Relaxed structures from a DFT study of interstitial H near the interface of nitrided SiO2 on the polar faces of 4H-SiC

They can include metastable forms and reference structures, such as a clean host or a free molecule. Learned potentials proposed many of the starting structures, and made any amorphous part.

A periodic cell (C83H4N13O62Si122, charge +1), relaxed in HSE06:
284
Lattice="11.0972 0 0 -0.4268 11.089 0 -0.4669 -0.38 26.8402" pbc="T T T"
C 7.988 0.698 0.557
C 2.031 2.058 0.727
C 3.288 7.288 0.701
C 0.205 7.941 0.692
C 10.131 2.935 0.814
C 6.339 6.512 0.76
N 5.007 1.373 0.944
C 1.215 5.055 0.881
N 8.374 8.783 0.907
N 5.406 9.563 0.886
N 10.544 10.965 0.915
N 7.096 3.603 0.991
N 4.194 4.28 0.994
N 9.248 5.819 1.029
N 2.451 10.244 0.961
Si 9.73 1.13 1.316
Si 5.027 7.85 1.291
Si 1.992 8.546 1.341
Si 10.046 9.283 1.305
Si 7.103 10.005 1.263
Si 1.578 0.32 1.366
Si 6.682 1.897 1.361
Si 3.76 2.584 1.374
Si 0.766 3.327 1.435
Si 8.777 4.13 1.442
Si 5.843 4.773 1.446
Si 2.947 5.513 1.435
Si 8.047 7.073 1.413
Si 4.14 10.754 1.374
Si -0.16 6.244 1.477
C 9.683 1.128 3.22
C 4.993 7.769 3.206
C 1.992 8.492 3.24
C 10.125 9.234 3.22
C 7.128 10.026 3.193
C 1.579 0.374 3.257
C 6.709 1.851 3.253
C 3.714 2.586 3.271
C 0.746 3.328 3.304
C 8.831 4.082 3.311
C 5.856 4.823 3.312
C 2.883 5.56 3.306
C -0.12 6.282 3.33
C 7.978 7.053 3.289
C 4.142 10.729 3.261
Si 8.836 10.483 3.843
Si 6.275 0.136 3.881
Si 3.287 0.865 3.895
Si 0.299 1.597 3.883
Si 8.406 2.345 3.889
Si 5.426 3.084 3.902
Si 2.455 3.823 3.913
Si 10.547 4.555 3.923
Si 7.555 5.323 3.921
Si 4.586 6.059 3.905
Si 1.59 6.782 3.908
Si 9.689 7.533 3.905
Si 6.696 8.296 3.858
Si 3.711 9.001 3.862
Si 0.722 9.735 3.872
C 6.274 0.133 5.784
C 3.289 0.868 5.792
C 0.298 1.596 5.777
C 8.409 2.341 5.782
C 5.431 3.088 5.794
C 2.448 3.827 5.798
C 10.548 4.562 5.808
C 7.556 5.318 5.804
C 4.584 6.059 5.793
C 1.587 6.785 5.804
C 9.687 7.531 5.797
C 6.691 8.281 5.767
C 3.714 9 5.771
C 0.727 9.732 5.772
C 8.831 10.476 5.751
Si 1.581 0.365 6.393
Si 9.687 1.103 6.385
Si 6.704 1.853 6.412
Si 3.727 2.594 6.409
Si 0.736 3.32 6.389
Si 8.828 4.071 6.387
Si 5.851 4.817 6.416
Si 2.884 5.556 6.397
Si -0.129 6.298 6.396
Si 7.969 7.048 6.397
Si 4.994 7.78 6.41
Si 2.014 8.512 6.401
Si 10.112 9.26 6.389
Si 7.125 9.995 6.398
Si 4.141 10.725 6.407
C 1.584 0.358 8.279
C 9.686 1.099 8.27
C 6.703 1.856 8.306
C 3.731 2.598 8.293
C 0.734 3.316 8.273
C 8.819 4.069 8.262
C 5.848 4.815 8.311
C 2.891 5.557 8.278
C -0.135 6.302 8.31
C 7.966 7.048 8.293
C 4.99 7.773 8.307
C 2.018 8.513 8.301
C 10.109 9.268 8.285
C 7.124 9.99 8.296
C 4.14 10.722 8.308
Si 1.196 5.051 8.824
Si -0.119 -0.104 8.927
Si 7.983 0.624 8.928
Si 4.996 1.36 8.935
Si 2.035 2.069 8.887
Si 10.091 2.828 8.856
Si 7.125 3.582 8.933
Si 4.149 4.318 8.947
Si 9.214 5.785 8.863
Si 6.263 6.542 8.939
Si 3.29 7.273 8.945
Si 0.305 8.069 8.878
Si 8.406 8.771 8.925
Si 5.418 9.491 8.94
Si 2.435 10.235 8.948
C 10.085 2.828 10.71
C 1.191 5.077 10.7
C -0.112 -0.107 10.835
C 7.985 0.628 10.825
C 4.988 1.362 10.831
C 2.036 2.066 10.755
C 7.143 3.594 10.831
C 9.236 5.787 10.781
C 6.276 6.54 10.838
C 0.288 8.051 10.805
C 8.412 8.775 10.822
C 5.411 9.477 10.841
C 4.143 4.327 10.861
Si -0.129 6.294 10.905
C 3.277 7.261 10.857
C 2.422 10.218 10.862
Si 0.719 3.319 11.164
Si 9.704 1.132 11.432
Si 6.696 1.867 11.439
Si 8.872 4.044 11.446
Si 7.983 7.056 11.435
Si 7.113 9.997 11.45
Si 1.589 0.383 11.5
Si 3.702 2.595 11.465
Si 5.868 4.817 11.484
Si 2.851 5.542 11.503
Si 4.986 7.748 11.492
Si 1.998 8.485 11.49
Si 10.102 9.279 11.474
Si 4.14 10.721 11.459
H -0.073 6.066 12.694
C 0.718 3.356 12.893
C 9.728 1.16 13.326
C 6.68 1.877 13.305
C 8.009 7.05 13.297
C 7.107 10.002 13.334
C 4.135 10.704 13.345
C 3.686 2.606 13.37
C 8.91 4.041 13.366
C 5.912 4.826 13.396
C 2.815 5.494 13.446
C 4.964 7.713 13.412
C 1.957 8.461 13.375
C 10.113 9.295 13.383
C 1.594 0.402 13.477
C -0.141 6.213 13.79
Si 6.251 0.155 13.947
Si 0.364 1.815 13.883
Si 8.4 2.343 13.921
Si 2.21 3.716 13.9
Si 7.673 5.325 13.937
Si 3.681 8.979 13.93
Si 8.797 10.548 13.944
Si 3.336 0.88 14.002
Si 5.421 3.121 13.996
Si -0.385 4.314 14.03
Si 9.648 7.601 14.028
Si 6.695 8.258 13.964
Si 4.56 5.952 14.061
Si 0.717 9.732 14.071
Si 1.612 6.731 14.187
C 0.741 3.213 15.216
H 6.711 8.248 15.442
O 7.996 5.466 15.54
O 3.481 8.963 15.548
O 3.639 0.966 15.621
O 8.388 2.183 15.557
O 8.545 10.739 15.572
N 6.296 0.412 15.684
O 4.561 5.669 15.694
N 9.465 7.825 15.721
N 5.374 3.102 15.752
N 0.73 9.429 15.811
N 1.702 6.822 15.94
Si 7.916 0.752 16.195
Si 5.051 1.465 16.296
H 0.743 3.14 16.301
Si 2.142 8.485 16.33
Si 9.004 6.337 16.463
Si 5.022 4.494 16.743
O 10.396 5.481 16.698
Si -0.622 8.807 16.724
Si 0.635 6.289 17.221
O 6.138 5.177 17.708
O 0.039 7.715 17.736
O 7.906 0.867 17.769
O 3.933 3.934 17.841
O 8.24 6.748 17.787
O 2.583 8.549 17.849
O 9.79 9.735 17.845
O 4.893 1.518 17.907
Si 6.883 6.337 18.55
O 1.167 5.683 18.64
O 5.973 7.667 18.709
O 0.313 0.676 18.843
Si 4.008 2.596 18.77
O 2.524 2.015 18.996
Si 10.032 10.509 19.241
Si 7.628 0.389 19.281
O 6.049 10.332 19.325
Si 2.478 8.897 19.409
O 2.105 10.465 19.485
Si 1.732 0.778 19.622
O 9.018 -0.213 19.789
Si 5.552 8.834 19.755
O 7.442 5.794 19.953
O 3.964 8.771 20.006
O 7.414 1.738 20.137
O 10.148 6.221 20.139
Si 0.686 6.4 20.058
O 1.434 7.861 20.102
O 4.648 2.804 20.226
O -0.367 9.85 20.58
Si 8.814 5.511 20.768
O 8.939 3.885 20.868
O 1.389 0.922 21.209
O 6.237 8.452 21.156
Si 7.926 2.705 21.344
O 1.199 5.679 21.413
Si 5.141 2.619 21.751
O 6.56 3.384 21.907
Si 0.211 10.708 21.855
O 5.447 1.08 22.172
O 8.578 6.119 22.235
O 7.622 10.413 22.163
O 8.65 1.829 22.499
Si 6.624 9.205 22.514
O 10.53 0.052 22.809
O 3.997 3.126 22.756
O 1.275 9.937 22.802
Si 8.973 0.327 23.012
Si 1.3 5.783 23.015
O 5.338 9.82 23.265
Si 5.294 0.241 23.547
O 1.844 4.37 23.541
Si 7.736 6.604 23.503
O 2.348 6.922 23.467
O 7.35 8.155 23.456
O 6.402 5.707 23.685
O -0.087 6.116 23.76
O 3.737 0.221 23.887
Si 3.194 3.664 24.038
Si 2.046 10.366 24.166
O 8.613 0.011 24.576
O 4.589 7.319 24.707
O 6.142 0.873 24.795
O 4.201 4.684 24.785
Si 5.296 5.865 24.838
O 8.642 6.53 24.819
Si 2.995 7.53 24.803
O 2.567 9.061 24.936
O 1.521 0.14 25.138
O 2.653 2.543 25.074
Si 10.128 6.046 25.111
O -0.044 2.167 25.228
O 8.279 2.363 25.367
Si 7.603 0.866 25.52
O 9.982 4.469 25.491
Si 1.434 1.66 25.686
Si 9.74 2.91 25.835
O 2.537 6.718 26.141
O -0.294 7.136 26.145
O 6.114 5.864 26.225
H 0.787 4.679 26.632

A periodic cell (C83H4N13O62Si122, net moment 1 μB), relaxed in HSE06:
284
Lattice="11.0972 0 0 -0.4268 11.089 0 -0.4669 -0.38 26.8402" pbc="T T T"
C 7.992 0.702 0.559
C 2.034 2.063 0.728
C 3.29 7.293 0.705
C 0.207 7.945 0.692
C 10.133 2.941 0.818
C 6.339 6.518 0.764
N 5.01 1.379 0.947
C 1.217 5.06 0.883
N 8.376 8.787 0.909
N 5.408 9.567 0.89
N 10.547 10.971 0.918
N 7.098 3.61 0.993
N 4.197 4.286 0.996
N 9.25 5.825 1.029
N 2.453 10.25 0.962
Si 9.733 1.135 1.326
Si 5.029 7.855 1.303
Si 1.994 8.551 1.347
Si 10.049 9.288 1.313
Si 7.106 10.008 1.274
Si 1.581 0.326 1.376
Si 6.685 1.904 1.369
Si 3.764 2.591 1.383
Si 0.769 3.333 1.443
Si 2.949 5.518 1.443
Si 8.049 7.077 1.421
Si 4.142 10.76 1.383
Si 8.778 4.138 1.452
Si 5.845 4.779 1.455
Si -0.159 6.25 1.483
C 9.686 1.136 3.227
C 4.996 7.773 3.213
C 1.994 8.498 3.241
C 10.128 9.24 3.223
C 7.131 10.031 3.198
C 1.581 0.381 3.263
C 6.713 1.858 3.257
C 3.715 2.593 3.275
C 0.749 3.335 3.307
C 8.834 4.089 3.316
C 5.858 4.83 3.319
C 2.885 5.565 3.309
C -0.118 6.289 3.332
C 7.98 7.058 3.293
C 4.144 10.735 3.265
Si 6.279 0.142 3.889
Si 3.289 0.872 3.903
Si 0.302 1.607 3.896
Si 8.409 2.354 3.901
Si 5.429 3.091 3.912
Si 2.456 3.83 3.926
Si 10.55 4.562 3.935
Si 7.559 5.33 3.935
Si 4.585 6.064 3.919
Si 1.593 6.787 3.919
Si 9.691 7.539 3.916
Si 6.701 8.3 3.871
Si 3.713 9.007 3.872
Si 0.725 9.741 3.882
Si 8.84 10.489 3.854
C 6.279 0.141 5.786
C 3.293 0.875 5.794
C 0.302 1.61 5.786
C 8.413 2.353 5.791
C 5.432 3.094 5.799
C 2.448 3.835 5.807
C 10.55 4.57 5.812
C 7.559 5.325 5.814
C 4.581 6.062 5.804
C 1.589 6.791 5.805
C 9.69 7.538 5.799
C 6.697 8.284 5.776
C 3.716 9.005 5.774
C 0.73 9.74 5.777
C 8.837 10.485 5.756
Si 1.585 0.375 6.402
Si 9.69 1.114 6.397
Si 6.709 1.862 6.421
Si 3.727 2.601 6.42
Si 0.736 3.337 6.417
Si 8.835 4.085 6.414
Si 5.853 4.823 6.429
Si 2.875 5.562 6.423
Si -0.126 6.304 6.416
Si 7.98 7.051 6.421
Si 4.996 7.784 6.42
Si 2.014 8.515 6.415
Si 10.117 9.263 6.404
Si 7.131 10.001 6.406
Si 4.146 10.73 6.41
C 1.589 0.373 8.282
C 9.69 1.113 8.276
C 6.708 1.866 8.31
C 3.73 2.604 8.3
C 0.735 3.34 8.297
C 8.83 4.09 8.286
C 5.849 4.82 8.317
C 2.875 5.559 8.303
C -0.13 6.312 8.294
C 7.981 7.047 8.312
C 4.993 7.776 8.31
C 2.016 8.514 8.304
C 10.117 9.27 8.29
C 7.128 9.996 8.298
C 4.146 10.729 8.303
Si -0.116 -0.098 8.922
Si 7.987 0.63 8.931
Si 4.998 1.367 8.935
Si 2.028 2.09 8.904
Si 10.098 2.844 8.879
Si 7.135 3.595 8.945
Si 1.161 5.091 8.905
Si 9.265 5.806 8.933
Si 6.273 6.546 8.944
Si 0.298 8.042 8.921
Si 8.414 8.774 8.931
Si 5.422 9.494 8.94
Si 2.438 10.236 8.937
Si 4.145 4.327 8.956
Si 3.287 7.275 8.954
C 10.089 2.839 10.733
C -0.107 -0.085 10.818
C 7.987 0.631 10.826
C 4.992 1.364 10.827
C 2.029 2.087 10.774
C 7.146 3.6 10.841
C 1.15 5.108 10.776
C 9.268 5.804 10.834
C 6.274 6.542 10.838
C 0.288 8.062 10.803
C 8.416 8.781 10.824
C 5.415 9.476 10.837
C 2.438 10.226 10.836
C 4.145 4.326 10.865
C 3.276 7.258 10.862
Si 0.709 3.349 11.231
Si 9.707 1.142 11.429
Si 6.699 1.871 11.434
Si -0.127 6.344 11.424
Si 7.988 7.049 11.431
Si 10.118 9.302 11.449
Si 7.117 9.995 11.445
Si 4.147 10.72 11.447
Si 1.603 0.379 11.468
Si 3.705 2.596 11.462
Si 8.882 4.063 11.469
Si 5.867 4.819 11.483
Si 2.834 5.526 11.508
Si 4.982 7.742 11.487
Si 1.99 8.499 11.462
C 0.707 3.283 12.975
C 9.723 1.156 13.323
C 6.671 1.861 13.302
C -0.129 6.564 13.289
C 7.994 7.06 13.297
C 1.983 8.475 13.346
C 7.099 9.996 13.331
C 4.146 10.691 13.335
C 1.635 0.341 13.42
C 3.699 2.586 13.364
C 8.895 4.007 13.388
C 5.905 4.824 13.397
C 4.957 7.701 13.406
C 10.098 9.386 13.359
C 2.793 5.459 13.46
H 10.492 5.662 13.693
Si 6.249 0.144 13.936
Si 0.41 1.676 13.872
Si 8.383 2.328 13.909
Si 2.214 3.65 13.932
Si 7.674 5.322 13.933
Si 9.641 7.706 13.919
Si 3.685 8.97 13.911
Si 8.782 10.57 13.928
Si 3.349 0.859 13.983
Si 5.424 3.114 13.987
Si 6.683 8.251 13.96
Si 0.728 9.718 14.032
Si 4.537 5.942 14.06
Si 1.559 6.745 14.066
Si -0.384 3.977 14.292
C 0.853 2.861 15.302
H 6.697 8.255 15.441
O 7.96 5.469 15.542
O 3.483 8.924 15.533
O 3.639 0.944 15.609
O 8.378 2.175 15.552
N 9.517 7.798 15.645
O 8.536 10.732 15.566
N 6.291 0.4 15.679
N 5.368 3.093 15.749
O 4.549 5.666 15.7
N 1.606 6.799 15.848
N 0.742 9.434 15.782
Si 7.909 0.743 16.183
Si 5.046 1.453 16.28
Si 2.124 8.438 16.27
H 0.898 2.703 16.375
Si 8.988 6.352 16.421
Si 5.022 4.488 16.733
Si -0.61 8.799 16.676
O 10.337 5.466 16.757
Si 0.6 6.277 17.183
O 6.137 5.176 17.701
O 8.2 6.828 17.722
O 0.029 7.713 17.71
O 7.904 0.863 17.76
O 3.939 3.928 17.844
O 2.576 8.443 17.8
O 9.802 9.733 17.803
O 4.886 1.503 17.895
Si 6.878 6.361 18.509
O 1.165 5.684 18.605
O 5.94 7.667 18.703
O 0.263 0.692 18.844
Si 3.997 2.579 18.75
O 2.506 2 18.955
Si 10.014 10.49 19.21
Si 7.616 0.372 19.261
Si 2.453 8.871 19.336
O 6.019 10.336 19.307
O 2.051 10.436 19.352
Si 1.713 0.758 19.568
Si 5.519 8.841 19.736
O 8.99 -0.274 19.762
O 7.46 5.816 19.906
Si 0.686 6.391 20.024
O 3.929 8.794 19.971
O 7.419 1.717 20.128
O 10.15 6.212 20.119
O 1.421 7.856 20.077
O 4.619 2.766 20.22
O -0.376 9.841 20.556
Si 8.812 5.509 20.738
O 8.925 3.881 20.839
O 6.195 8.47 21.146
O 1.428 0.88 21.17
Si 7.917 2.701 21.323
O 1.198 5.683 21.393
Si 5.13 2.605 21.739
Si 0.211 10.697 21.827
O 6.546 3.381 21.874
O 5.451 1.073 22.176
O 8.567 6.103 22.211
O 7.616 10.415 22.156
O 8.639 1.836 22.489
Si 6.614 9.208 22.501
O 10.526 0.07 22.768
O 3.998 3.118 22.753
O 1.258 9.933 22.799
Si 8.969 0.334 22.998
Si 1.298 5.784 22.997
O 5.342 9.818 23.278
O 7.351 8.147 23.421
O 1.847 4.37 23.518
Si 7.737 6.596 23.483
O 2.342 6.921 23.461
Si 5.294 0.24 23.553
O 6.403 5.702 23.684
O -0.087 6.11 23.751
O 3.733 0.216 23.878
Si 3.192 3.665 24.03
Si 2.037 10.367 24.159
O 8.617 0.019 24.563
O 4.587 7.32 24.686
O 6.144 0.874 24.798
O 4.199 4.687 24.774
Si 5.295 5.868 24.835
O 8.647 6.535 24.797
Si 2.992 7.529 24.798
O 2.56 9.06 24.925
O 1.518 0.146 25.13
O 2.648 2.548 25.067
Si 10.13 6.049 25.106
O -0.044 2.172 25.23
O 8.283 2.364 25.366
Si 7.608 0.867 25.523
O 9.98 4.473 25.487
Si 1.433 1.664 25.691
Si 9.741 2.914 25.842
O 2.547 6.722 26.14
O -0.297 7.141 26.14
O 6.106 5.875 26.224
H 0.79 4.686 26.634

A periodic cell (C83H4N13O62Si122, charge -1), relaxed in HSE06:
284
Lattice="11.0972 0 0 -0.4268 11.089 0 -0.4669 -0.38 26.8402" pbc="T T T"
C 7.986 0.695 0.561
C 2.029 2.056 0.731
C 3.286 7.286 0.708
C 0.202 7.939 0.696
C 10.128 2.934 0.82
C 6.333 6.512 0.769
N 5.005 1.371 0.948
C 1.212 5.054 0.884
N 8.371 8.781 0.91
N 5.403 9.56 0.892
N 10.542 10.964 0.918
N 7.093 3.602 0.993
N 4.192 4.279 0.996
N 9.245 5.818 1.028
N 2.448 10.243 0.962
Si 9.728 1.128 1.331
Si 5.023 7.849 1.312
Si 10.043 9.282 1.319
Si 7.1 10.001 1.281
Si 1.576 0.318 1.382
Si 6.679 1.897 1.375
Si 3.759 2.583 1.389
Si 0.764 3.327 1.447
Si 2.943 5.511 1.448
Si 8.043 7.071 1.426
Si 1.99 8.544 1.353
Si 4.137 10.752 1.39
Si 8.772 4.131 1.457
Si 5.84 4.772 1.46
Si -0.164 6.244 1.489
C 9.679 1.128 3.227
C 4.99 7.768 3.217
C 1.989 8.491 3.243
C 10.123 9.233 3.224
C 7.125 10.025 3.2
C 1.576 0.373 3.263
C 6.708 1.851 3.26
C 3.71 2.585 3.276
C 0.743 3.327 3.307
C 8.828 4.082 3.316
C 5.853 4.823 3.319
C 2.88 5.559 3.309
C -0.123 6.282 3.333
C 7.975 7.051 3.293
C 4.139 10.728 3.269
Si 6.273 0.135 3.898
Si 3.284 0.864 3.911
Si 0.296 1.597 3.899
Si 8.404 2.348 3.909
Si 5.424 3.084 3.918
Si 2.451 3.824 3.93
Si 10.544 4.555 3.939
Si 7.553 5.323 3.942
Si 4.58 6.058 3.924
Si 1.588 6.781 3.925
Si 9.685 7.532 3.922
Si 6.696 8.293 3.878
Si 3.706 9 3.883
Si 0.719 9.733 3.889
Si 8.834 10.482 3.861
C 6.271 0.133 5.792
C 3.286 0.868 5.798
C 0.295 1.597 5.781
C 8.408 2.346 5.794
C 5.428 3.088 5.8
C 2.444 3.828 5.804
C 10.545 4.562 5.809
C 7.553 5.32 5.815
C 4.578 6.058 5.801
C 1.585 6.785 5.805
C 9.684 7.532 5.799
C 6.694 8.278 5.777
C 3.707 8.998 5.782
C 0.723 9.729 5.779
C 8.83 10.475 5.758
Si 1.577 0.362 6.41
Si 9.685 1.103 6.403
Si 6.702 1.855 6.43
Si 3.723 2.596 6.426
Si 0.731 3.324 6.412
Si 8.83 4.08 6.422
Si 5.847 4.819 6.438
Si 2.873 5.557 6.426
Si -0.132 6.299 6.421
Si 7.977 7.045 6.433
Si 4.994 7.779 6.426
Si 2.004 8.507 6.434
Si 10.111 9.254 6.418
Si 7.124 9.994 6.417
Si 4.136 10.723 6.427
C 1.579 0.356 8.283
C 9.683 1.099 8.275
C 6.7 1.86 8.312
C 3.727 2.601 8.297
C 0.73 3.321 8.276
C 8.824 4.087 8.287
C 5.842 4.818 8.318
C 2.875 5.557 8.292
C -0.135 6.304 8.285
C 7.981 7.04 8.318
C 4.995 7.774 8.305
C 2.002 8.505 8.32
C 10.111 9.259 8.298
C 7.122 9.991 8.304
C 4.133 10.722 8.316
Si -0.122 -0.111 8.94
Si 7.981 0.626 8.939
Si 4.989 1.363 8.949
Si 2.029 2.071 8.893
Si 10.089 2.833 8.87
Si 7.127 3.592 8.947
Si 1.158 5.078 8.882
Si 8.409 8.769 8.945
Si 4.135 4.328 8.973
Si 9.274 5.803 8.957
Si 6.271 6.543 8.953
Si 3.291 7.275 8.958
Si 0.283 8.021 8.954
Si 5.415 9.49 8.952
Si 2.423 10.224 8.973
C 10.076 2.829 10.715
C 1.153 5.056 10.712
C -0.119 -0.095 10.84
C 7.98 0.632 10.831
C 4.984 1.363 10.837
C 2.039 2.053 10.75
C 7.134 3.599 10.835
C 9.296 5.806 10.847
C 6.281 6.542 10.843
C 3.31 7.277 10.835
C 0.247 8.045 10.831
C 8.404 8.78 10.834
C 5.41 9.484 10.847
C 4.127 4.34 10.87
C 2.413 10.207 10.873
Si 0.726 3.321 11.146
Si 9.701 1.143 11.435
Si 6.691 1.874 11.438
Si 8.87 4.076 11.437
Si 8.003 7.037 11.437
Si 1.589 0.379 11.502
Si 3.695 2.61 11.461
Si 5.848 4.821 11.48
Si 2.774 5.59 11.53
Si -0.028 6.293 11.534
Si 4.986 7.747 11.489
Si 1.963 8.428 11.512
Si 10.109 9.281 11.472
Si 7.111 9.998 11.453
Si 4.123 10.717 11.461
H 1.542 6.726 12.14
C 0.728 3.33 12.872
C 9.718 1.167 13.332
C 6.676 1.882 13.308
C 7.988 7.059 13.303
C 7.101 10.008 13.338
C 3.681 2.602 13.37
C 8.895 4.042 13.354
C 5.905 4.828 13.398
C 4.958 7.717 13.414
C 1.964 8.519 13.402
C 10.104 9.307 13.388
C 4.132 10.709 13.352
C 1.58 0.418 13.491
C 2.845 5.466 13.484
C -0.179 6.233 13.506
Si 6.247 0.16 13.936
Si 0.35 1.838 13.888
Si 8.399 2.355 13.915
Si 2.206 3.725 13.896
Si -0.387 4.377 13.906
Si 7.664 5.329 13.92
Si 3.677 8.984 13.936
Si 8.796 10.549 13.939
Si 3.326 0.883 13.997
Si 5.412 3.126 13.983
Si 1.556 6.729 14.039
Si 9.664 7.575 13.968
Si 6.687 8.26 13.962
Si 4.554 5.953 14.069
Si 0.711 9.749 14.073
C 0.718 3.279 15.187
H 6.703 8.263 15.443
O 7.959 5.455 15.537
O 3.631 0.967 15.626
O 8.379 2.191 15.558
O 3.495 8.935 15.565
O 8.54 10.74 15.576
N 6.291 0.413 15.684
O 4.594 5.696 15.721
N 9.491 7.789 15.684
N 5.364 3.103 15.751
N 0.728 9.434 15.823
N 1.625 6.799 15.863
Si 7.912 0.756 16.176
Si 5.046 1.465 16.28
H 0.699 3.241 16.274
Si 2.125 8.432 16.273
Si 8.993 6.322 16.428
Si 5.023 4.493 16.735
O 10.359 5.449 16.713
Si -0.62 8.776 16.7
Si 0.612 6.269 17.169
O 6.135 5.146 17.738
O 0.018 7.685 17.735
O 7.909 0.867 17.76
O 3.928 3.933 17.843
O 8.227 6.753 17.759
O 2.565 8.451 17.812
O 9.777 9.699 17.835
O 4.895 1.513 17.901
Si 6.884 6.332 18.526
O 1.154 5.665 18.608
Si 3.997 2.584 18.746
O 5.964 7.657 18.702
O 0.281 0.664 18.837
O 2.513 1.992 18.968
Si 10.013 10.481 19.217
Si 7.62 0.376 19.255
Si 2.459 8.861 19.346
O 6.035 10.326 19.309
O 2.071 10.429 19.404
Si 1.72 0.748 19.575
Si 5.532 8.829 19.729
O 9.001 -0.239 19.78
O 7.441 5.81 19.946
Si 0.68 6.384 20.017
O 3.943 8.773 19.971
O 7.402 1.716 20.131
O 10.141 6.207 20.133
O 1.428 7.844 20.091
O 4.616 2.778 20.222
O -0.383 9.833 20.57
O 8.921 3.872 20.849
Si 8.807 5.503 20.752
O 6.202 8.459 21.145
O 1.41 0.886 21.175
Si 7.91 2.694 21.326
O 1.187 5.674 21.393
Si 5.125 2.602 21.738
Si 0.205 10.697 21.832
O 6.542 3.374 21.887
O 5.441 1.068 22.174
O 8.573 6.089 22.232
O 7.62 10.401 22.163
O 8.632 1.825 22.491
Si 6.613 9.197 22.501
O 10.526 0.065 22.783
O 3.992 3.111 22.756
O 1.258 9.933 22.801
Si 8.967 0.326 23.004
Si 1.289 5.778 22.995
O 5.34 9.814 23.273
O 7.342 8.136 23.428
O 1.84 4.366 23.519
Si 7.734 6.586 23.494
O 2.332 6.916 23.462
Si 5.292 0.235 23.551
O 6.4 5.691 23.691
O -0.093 6.104 23.756
O 3.733 0.211 23.884
Si 3.185 3.659 24.031
Si 2.035 10.363 24.162
O 8.612 0.011 24.569
O 4.579 7.313 24.675
O 6.143 0.868 24.795
O 4.192 4.681 24.775
Si 5.287 5.862 24.838
O 8.642 6.532 24.809
Si 2.986 7.522 24.798
O 2.556 9.054 24.925
O 1.515 0.141 25.132
O 2.641 2.542 25.067
Si 10.126 6.042 25.113
O -0.049 2.166 25.233
O 8.279 2.356 25.366
Si 7.604 0.859 25.529
O 9.973 4.465 25.486
Si 1.428 1.658 25.697
Si 9.736 2.907 25.847
O 2.546 6.717 26.141
O -0.298 7.134 26.142
O 6.095 5.875 26.226
H 0.785 4.679 26.635
